Relaxed structures from a DFT study of these cases:
- the reaction Al(acac)2* + F* + Hacac(g) → Al(acac)3* + HF(g) at a top Al atom (originally bonded to 5 F) on amorphous AlF3
- the reaction Al(acac)3* → Al vacancy + Al(acac)3(g) at a top Al atom (originally bonded to 5 F) on amorphous AlF3
- the reaction Al* + 3 F* → Al vacancy + AlF3(g) at a top Al atom (originally bonded to 5 F) on amorphous AlF3
- the reaction Al* + 3 F* + 3 Hacac(g) → Al vacancy + Al(acac)3(g) + 3 HF(g) at a top Al atom (originally bonded to 5 F) on amorphous AlF3
- the reaction Al(acac)2* + F* + Sn(acac)2(g) → Al(acac)3* + SnF(acac)(g) at a top Al atom (originally bonded to 5 F) on amorphous AlF3
- the reaction Al* + 3 F* + 3 Sn(acac)2(g) → Al vacancy + Al(acac)3(g) + 3 SnF(acac)(g) at a top Al atom (originally bonded to 5 F) on amorphous AlF3
- a top Al atom (originally bonded to 5 F) carrying 2 acac (the surface has 2 F fewer) on amorphous AlF3
- a top Al atom (originally bonded to 5 F) carrying 3 acac (the surface has 3 F fewer) on amorphous AlF3

They can include metastable forms and reference structures, such as a clean host or a free molecule. Learned potentials proposed many of the starting structures, and made any amorphous part.

A slab (Al26C15F75H21O6), relaxed in r2SCAN+rVV10 with the first 46 atoms held:
143
Lattice="11.8 0 0 0 11.8 0 0 0 30" pbc="T T F"
F 4.232 4.825 6
F 7.532 1.779 6.13
F 10.342 5.325 6.443
F 2.016 9.974 6.829
F 7.903 9.888 6.899
Al 4.697 4.267 7.444
F 6.122 3.341 7.53
Al 11.364 5.458 7.707
F 3.71 11.646 7.723
Al 7.35 1.844 7.753
F 1.009 4.67 7.779
F 11.747 7.155 7.963
F 8.115 0.281 8.149
F 3.412 3.431 8.271
Al 2.283 10.611 8.316
F 5.844 1.202 8.478
F 8.47 3.032 8.482
Al 7.776 10.323 8.475
F 5.192 5.487 8.572
F 8.336 5.902 8.649
F 10.634 9.55 8.709
F 6.002 10.549 8.81
F 1.229 0.101 8.916
F 10.462 4.67 9.047
F 7.917 8.578 9.028
F 1.334 9.37 9.172
Al 4.735 11.797 9.189
F 10.519 0.716 9.45
Al 11.653 8.364 9.37
F 3.644 1.397 9.634
Al 8.75 4.389 9.651
F 3.485 10.546 9.693
F 10.215 7.314 9.765
F 1.349 2.265 10.023
F 6.98 4.283 10.031
F 1.316 7.132 9.981
Al 8.42 7.184 9.966
Al 3.026 3.008 10.056
Al 0.193 0.911 10.197
F 8.186 10.702 10.195
F 4.612 3.821 10.345
F 2.213 4.594 10.252
F 6.625 6.798 10.317
F 7.722 1.379 10.414
Al 5.566 5.362 10.387
F 4.015 6.357 10.532
F 5.344 0.193 10.857
F 8.828 5.696 10.915
F 9.269 3.356 11.087
F 11.511 8.95 11.098
Al 2.299 6.193 11.159
Al 8.459 0.19 11.341
F 0.56 11.392 11.291
F 11.251 1.957 11.508
F 8.581 8.145 11.518
F 9.958 11.046 11.703
F 3.241 2.49 11.755
F 0.622 5.806 11.794
F 5.747 5.144 12.106
F 5.304 9.794 12.094
F 2.432 7.611 12.24
Al 11.43 10.199 12.352
F 7.134 11.604 12.472
F 9.109 1.258 12.572
F 2.925 5.205 12.619
Al 5.318 11.532 12.574
F 3.487 11.709 12.568
Al 10.061 2.733 12.655
F 10.785 4.326 12.842
F 1.424 1.496 12.929
F 10.111 6.718 13.026
F 5.344 7.344 12.968
F 1.168 9.582 13.014
Al 3.199 1.583 13.282
Al 11.588 5.821 13.298
Al 8.826 8.025 13.325
F 10.203 9.238 13.266
F 5.028 1.375 13.358
F 7.655 6.675 13.352
F 7.34 9.097 13.483
Al 6.133 5.874 13.683
Al 5.502 8.966 13.706
F 11.566 11.4 13.736
F 7.126 4.457 13.909
F 0.473 7.324 13.891
Al 2.062 8.285 13.943
F 3.703 9.045 13.897
F 11.181 2.14 14.014
F 8.959 3.078 14.034
F 3.137 3.159 14.117
F 0.986 4.903 14.231
F 5.496 10.741 14.216
Al 0.627 0.954 14.454
Al 2.89 4.975 14.458
F 4.721 5.248 14.482
F 2.777 6.771 14.618
F 2.458 0.789 14.78
O 9.029 7.95 15.114
O 5.815 7.967 15.224
O 9.562 5.21 15.35
Al 8.106 3.994 15.364
F 1.683 8.987 15.442
O 6.597 2.913 15.696
H 4.858 0.699 15.824
O 7.067 5.539 16.014
C 9.966 8.058 15.974
H 11.377 9.634 15.995
H 9.677 10.178 16.038
F 0.245 0.862 16.069
F 2.765 4.66 16.106
C 10.438 5.607 16.209
H 11.343 3.662 16.35
H 4.28 2.25 16.431
C 10.38 9.43 16.4
C 6.387 1.981 16.535
C 10.638 6.957 16.517
C 5.521 8.045 16.477
H 3.702 9.144 16.479
C 4.996 1.446 16.609
H 5.15 10.136 16.569
O 8.947 3.121 16.746
C 11.345 4.613 16.876
H 0.561 5.004 16.935
C 4.701 9.206 16.926
C 6.703 5.94 17.169
H 11.445 7.18 17.202
C 7.394 1.472 17.368
C 8.647 2.069 17.42
C 5.942 7.094 17.4
H 10.476 9.493 17.486
H 4.795 0.965 17.566
H 10.584 1.264 17.68
H 10.995 4.429 17.895
H 7.176 0.635 18.015
H 4.603 9.238 18.008
C 9.726 1.537 18.301
H 6.732 4.105 18.253
H 8.21 5.044 18.372
C 7.12 5.122 18.352
H 5.656 7.274 18.425
H 9.395 0.674 18.875
H 10.063 2.321 18.984
H 6.772 5.55 19.288

A slab (Al26C15F75H21O6), relaxed in r2SCAN+rVV10 with the first 46 atoms held:
143
Lattice="11.8 0 0 0 11.8 0 0 0 30" pbc="T T F"
F 4.232 4.825 6
F 7.532 1.779 6.13
F 10.342 5.325 6.443
F 2.016 9.974 6.829
F 7.903 9.888 6.899
Al 4.697 4.267 7.444
F 6.122 3.341 7.53
Al 11.364 5.458 7.707
F 3.71 11.646 7.723
Al 7.35 1.844 7.753
F 1.009 4.67 7.779
F 11.747 7.155 7.963
F 8.115 0.281 8.149
F 3.412 3.431 8.271
Al 2.283 10.611 8.316
F 5.844 1.202 8.478
F 8.47 3.032 8.482
Al 7.776 10.323 8.475
F 5.192 5.487 8.572
F 8.336 5.902 8.649
F 10.634 9.55 8.709
F 6.002 10.549 8.81
F 1.229 0.101 8.916
F 10.462 4.67 9.047
F 7.917 8.578 9.028
F 1.334 9.37 9.172
Al 4.735 11.797 9.189
F 10.519 0.716 9.45
Al 11.653 8.364 9.37
F 3.644 1.397 9.634
Al 8.75 4.389 9.651
F 3.485 10.546 9.693
F 10.215 7.314 9.765
F 1.349 2.265 10.023
F 6.98 4.283 10.031
F 1.316 7.132 9.981
Al 8.42 7.184 9.966
Al 3.026 3.008 10.056
Al 0.193 0.911 10.197
F 8.186 10.702 10.195
F 4.612 3.821 10.345
F 2.213 4.594 10.252
F 6.625 6.798 10.317
F 7.722 1.379 10.414
Al 5.566 5.362 10.387
F 4.015 6.357 10.532
F 5.369 0.197 10.838
F 8.841 5.687 10.911
F 9.301 3.344 11.037
F 11.485 8.923 11.111
Al 2.296 6.197 11.156
Al 8.449 0.184 11.344
F 0.47 11.366 11.294
F 11.283 1.97 11.467
F 8.564 8.097 11.556
F 3.19 2.522 11.759
F 0.586 5.873 11.766
F 9.887 10.978 11.775
F 5.741 5.266 12.138
F 2.451 7.62 12.239
F 5.336 9.815 12.171
Al 11.368 10.141 12.388
F 9.143 1.27 12.543
F 3.479 11.736 12.485
F 7.131 11.651 12.485
Al 10.119 2.737 12.558
F 2.787 5.176 12.611
Al 5.303 11.588 12.555
F 10.904 4.291 12.777
F 1.373 1.409 12.88
F 1.133 9.575 13.027
F 10.055 6.591 13.136
F 4.965 1.457 13.317
Al 3.139 1.566 13.251
Al 11.606 5.828 13.284
F 7.596 6.548 13.335
F 10.157 9.126 13.316
F 5.297 7.391 13.397
Al 8.739 7.916 13.365
F 7.328 9.052 13.582
F 8.972 3.251 13.801
F 11.495 11.35 13.775
Al 6.055 5.825 13.884
F 0.464 7.337 13.875
Al 2.074 8.286 13.938
Al 5.476 9.114 13.854
F 3.648 9.152 13.904
F 11.146 2.108 13.976
F 2.892 3.088 14.142
F 6.941 4.299 14.06
F 5.445 10.944 14.203
F 0.916 4.921 14.307
F 4.558 4.98 14.317
Al 0.596 0.911 14.424
Al 2.794 4.934 14.464
F 2.776 6.752 14.6
F 2.427 0.683 14.718
Al 7.951 3.437 15.228
O 8.946 7.696 15.162
F 1.668 8.95 15.453
O 5.706 8.812 15.576
O 6.258 6.201 15.682
O 6.35 2.835 15.844
O 8.813 4.842 15.929
C 9.922 7.644 15.969
H 11.555 9.003 16.041
F 0.267 0.909 16.052
O 8.8 2.052 16.06
F 2.724 4.656 16.132
H 9.939 9.764 16.066
H 4.22 0.957 16.214
H 10.919 3.21 16.19
C 9.994 5.133 16.37
C 10.488 6.435 16.433
C 10.53 8.926 16.424
H 3.388 9.933 16.536
C 6.049 1.899 16.669
C 5.057 8.655 16.664
H 4.035 2.618 16.756
C 5.757 6.308 16.845
H 10.197 0.133 16.94
C 8.368 1.223 16.941
C 4.597 1.699 16.925
C 10.863 4.035 16.9
H 11.432 6.546 16.953
H 0.068 4.386 17.123
H 4.868 10.716 17.095
C 4.269 9.81 17.177
C 7.019 1.101 17.271
C 5.125 7.453 17.348
H 5.091 4.398 17.414
H 10.609 8.951 17.514
C 9.401 0.403 17.631
H 6.817 4.663 17.699
H 10.409 3.622 17.806
C 5.831 5.123 17.757
H 4.412 1.306 17.925
H 6.719 0.352 17.99
H 8.971 11.327 18.112
H 3.934 9.662 18.202
H 4.66 7.384 18.321
H 9.874 1.024 18.399
H 5.608 5.393 18.787

A slab (Al26C15F75H21O6), relaxed in r2SCAN+rVV10 with the first 46 atoms held:
143
Lattice="11.8 0 0 0 11.8 0 0 0 30" pbc="T T F"
F 4.232 4.825 6
F 7.532 1.779 6.13
F 10.342 5.325 6.443
F 2.016 9.974 6.829
F 7.903 9.888 6.899
Al 4.697 4.267 7.444
F 6.122 3.341 7.53
Al 11.364 5.458 7.707
F 3.71 11.646 7.723
Al 7.35 1.844 7.753
F 1.009 4.67 7.779
F 11.747 7.155 7.963
F 8.115 0.281 8.149
F 3.412 3.431 8.271
Al 2.283 10.611 8.316
F 5.844 1.202 8.478
F 8.47 3.032 8.482
Al 7.776 10.323 8.475
F 5.192 5.487 8.572
F 8.336 5.902 8.649
F 10.634 9.55 8.709
F 6.002 10.549 8.81
F 1.229 0.101 8.916
F 10.462 4.67 9.047
F 7.917 8.578 9.028
F 1.334 9.37 9.172
Al 4.735 11.797 9.189
F 10.519 0.716 9.45
Al 11.653 8.364 9.37
F 3.644 1.397 9.634
Al 8.75 4.389 9.651
F 3.485 10.546 9.693
F 10.215 7.314 9.765
F 1.349 2.265 10.023
F 6.98 4.283 10.031
F 1.316 7.132 9.981
Al 8.42 7.184 9.966
Al 3.026 3.008 10.056
Al 0.193 0.911 10.197
F 8.186 10.702 10.195
F 4.612 3.821 10.345
F 2.213 4.594 10.252
F 6.625 6.798 10.317
F 7.722 1.379 10.414
Al 5.566 5.362 10.387
F 4.015 6.357 10.532
F 5.334 0.176 10.877
F 9.325 3.311 10.948
F 8.817 5.683 10.916
F 11.495 9.004 11.085
Al 2.281 6.197 11.189
F 0.598 11.411 11.315
Al 8.441 0.206 11.36
F 11.247 1.878 11.508
F 8.534 8.15 11.505
F 9.968 11.148 11.742
F 3.258 2.46 11.758
F 0.663 5.937 11.925
F 5.856 5.109 12.138
F 5.327 9.778 12.101
F 2.454 7.634 12.262
Al 11.44 10.235 12.356
Al 10.083 2.789 12.509
F 7.137 11.581 12.495
F 9.011 1.381 12.586
F 11.024 4.256 12.562
F 2.958 5.193 12.601
Al 5.306 11.506 12.602
F 3.465 11.702 12.582
F 10.153 6.727 12.828
F 5.426 7.358 12.804
F 1.381 1.705 12.994
F 1.124 9.551 13.055
F 10.179 9.281 13.221
Al 3.191 1.582 13.306
Al 8.895 7.97 13.262
F 5.025 1.324 13.408
Al 11.516 5.735 13.425
F 7.752 6.543 13.388
F 8.91 3.67 13.525
F 7.402 9.005 13.556
Al 6.088 5.95 13.712
Al 5.528 8.899 13.685
F 11.595 11.458 13.751
F 3.75 8.951 13.933
F 10.992 2.174 13.99
F 0.417 7.274 14.019
Al 2.033 8.246 13.96
F 3.227 3.145 14.149
F 1.046 4.796 14.195
F 5.53 10.653 14.236
F 6.9 4.516 14.383
Al 2.873 4.95 14.446
F 4.652 5.31 14.449
Al 0.563 1.08 14.451
F 2.724 6.744 14.63
F 2.4 0.76 14.745
H 9.128 0.693 14.879
O 10.315 5.227 14.998
O 9.34 7.807 15.022
Al 8.546 4.438 15.096
O 5.908 7.627 15.087
F 1.715 8.983 15.458
H 9.93 10.106 15.839
C 8.814 0.694 15.926
C 10.177 7.992 15.941
F 0.238 1.12 16.073
O 8.607 3.048 16.128
F 2.708 4.669 16.103
O 7.954 5.823 16.103
H 11.6 9.519 16.113
H 8.268 11.574 16.129
C 7.965 1.89 16.202
C 10.825 5.602 16.206
C 5.726 7.753 16.391
C 10.538 9.37 16.355
H 4.962 9.75 16.359
H 6.294 0.71 16.538
H 9.726 0.735 16.525
C 6.654 1.731 16.536
H 3.733 8.509 16.458
H 0.689 4.369 16.611
C 10.793 6.9 16.623
H 3.999 1.424 16.688
C 4.733 8.781 16.811
C 5.702 2.744 16.945
H 10.929 3.585 16.862
O 5.961 3.943 17.033
C 11.469 4.525 16.988
C 7.403 6.057 17.218
C 4.336 2.234 17.338
H 3.619 3.051 17.321
C 6.373 7.011 17.355
H 10.449 9.49 17.437
H 11.347 7.137 17.523
H 4.712 8.895 17.891
H 11.545 4.79 18.041
H 8.428 4.472 18.196
H 4.398 1.823 18.351
C 7.956 5.419 18.448
H 6.04 7.189 18.367
H 8.708 6.091 18.877
H 7.174 5.259 19.188

A slab (Al26C15F75H21O6), relaxed in r2SCAN+rVV10 with the first 46 atoms held:
143
Lattice="11.8 0 0 0 11.8 0 0 0 30" pbc="T T F"
F 4.232 4.825 6
F 7.532 1.779 6.13
F 10.342 5.325 6.443
F 2.016 9.974 6.829
F 7.903 9.888 6.899
Al 4.697 4.267 7.444
F 6.122 3.341 7.53
Al 11.364 5.458 7.707
F 3.71 11.646 7.723
Al 7.35 1.844 7.753
F 1.009 4.67 7.779
F 11.747 7.155 7.963
F 8.115 0.281 8.149
F 3.412 3.431 8.271
Al 2.283 10.611 8.316
F 5.844 1.202 8.478
F 8.47 3.032 8.482
Al 7.776 10.323 8.475
F 5.192 5.487 8.572
F 8.336 5.902 8.649
F 10.634 9.55 8.709
F 6.002 10.549 8.81
F 1.229 0.101 8.916
F 10.462 4.67 9.047
F 7.917 8.578 9.028
F 1.334 9.37 9.172
Al 4.735 11.797 9.189
F 10.519 0.716 9.45
Al 11.653 8.364 9.37
F 3.644 1.397 9.634
Al 8.75 4.389 9.651
F 3.485 10.546 9.693
F 10.215 7.314 9.765
F 1.349 2.265 10.023
F 6.98 4.283 10.031
F 1.316 7.132 9.981
Al 8.42 7.184 9.966
Al 3.026 3.008 10.056
Al 0.193 0.911 10.197
F 8.186 10.702 10.195
F 4.612 3.821 10.345
F 2.213 4.594 10.252
F 6.625 6.798 10.317
F 7.722 1.379 10.414
Al 5.566 5.362 10.387
F 4.015 6.357 10.532
F 5.334 0.176 10.877
F 9.325 3.311 10.949
F 8.817 5.683 10.917
F 11.495 9.003 11.086
Al 2.281 6.198 11.189
F 0.598 11.411 11.315
Al 8.441 0.205 11.36
F 11.247 1.878 11.508
F 8.534 8.149 11.505
F 9.968 11.147 11.743
F 3.258 2.46 11.759
F 0.663 5.937 11.924
F 5.854 5.108 12.138
F 5.326 9.778 12.103
F 2.454 7.634 12.263
Al 11.44 10.235 12.356
Al 10.083 2.788 12.51
F 7.137 11.581 12.494
F 9.012 1.38 12.586
F 11.024 4.255 12.563
F 2.959 5.194 12.602
Al 5.306 11.507 12.602
F 3.465 11.702 12.583
F 10.152 6.726 12.829
F 5.426 7.358 12.809
F 1.381 1.704 12.994
F 1.124 9.551 13.055
F 10.18 9.28 13.222
Al 3.191 1.583 13.306
Al 8.894 7.97 13.263
F 5.025 1.325 13.407
Al 11.516 5.735 13.423
F 7.75 6.543 13.389
F 8.911 3.669 13.527
F 7.402 9.007 13.556
Al 6.088 5.947 13.71
Al 5.528 8.901 13.686
F 11.595 11.458 13.752
F 3.749 8.952 13.935
F 10.993 2.173 13.991
F 0.416 7.274 14.018
Al 2.034 8.247 13.961
F 3.228 3.147 14.148
F 1.045 4.797 14.195
F 5.53 10.655 14.236
F 6.899 4.513 14.381
Al 2.873 4.951 14.447
Al 0.563 1.08 14.451
F 4.652 5.314 14.453
F 2.722 6.744 14.632
F 2.401 0.762 14.746
H 9.125 0.694 14.878
O 10.312 5.225 15.001
O 9.339 7.806 15.022
Al 8.544 4.436 15.098
O 5.909 7.637 15.092
F 1.714 8.984 15.458
H 9.925 10.104 15.847
C 8.808 0.691 15.923
C 10.176 7.991 15.943
F 0.238 1.118 16.074
O 8.605 3.046 16.129
F 2.706 4.668 16.103
O 7.949 5.823 16.1
H 11.597 9.519 16.105
H 8.26 11.572 16.122
C 7.961 1.888 16.204
C 10.824 5.6 16.207
C 5.735 7.769 16.395
C 10.538 9.368 16.356
H 4.976 9.768 16.366
H 6.289 0.71 16.545
H 9.719 0.729 16.524
C 6.652 1.731 16.543
H 3.744 8.53 16.464
H 0.681 4.356 16.6
C 10.793 6.898 16.624
H 3.994 1.432 16.704
C 4.744 8.799 16.817
H 10.918 3.586 16.875
C 5.702 2.746 16.953
O 5.967 3.945 17.037
C 11.467 4.523 16.989
C 7.408 6.068 17.218
H 3.623 3.062 17.334
C 4.336 2.243 17.351
C 6.386 7.029 17.358
H 10.46 9.486 17.439
H 11.349 7.137 17.522
H 4.725 8.912 17.898
H 11.558 4.793 18.04
H 8.423 4.475 18.195
H 4.398 1.833 18.365
C 7.962 5.427 18.447
H 6.061 7.212 18.372
H 8.723 6.092 18.869
H 7.183 5.275 19.191
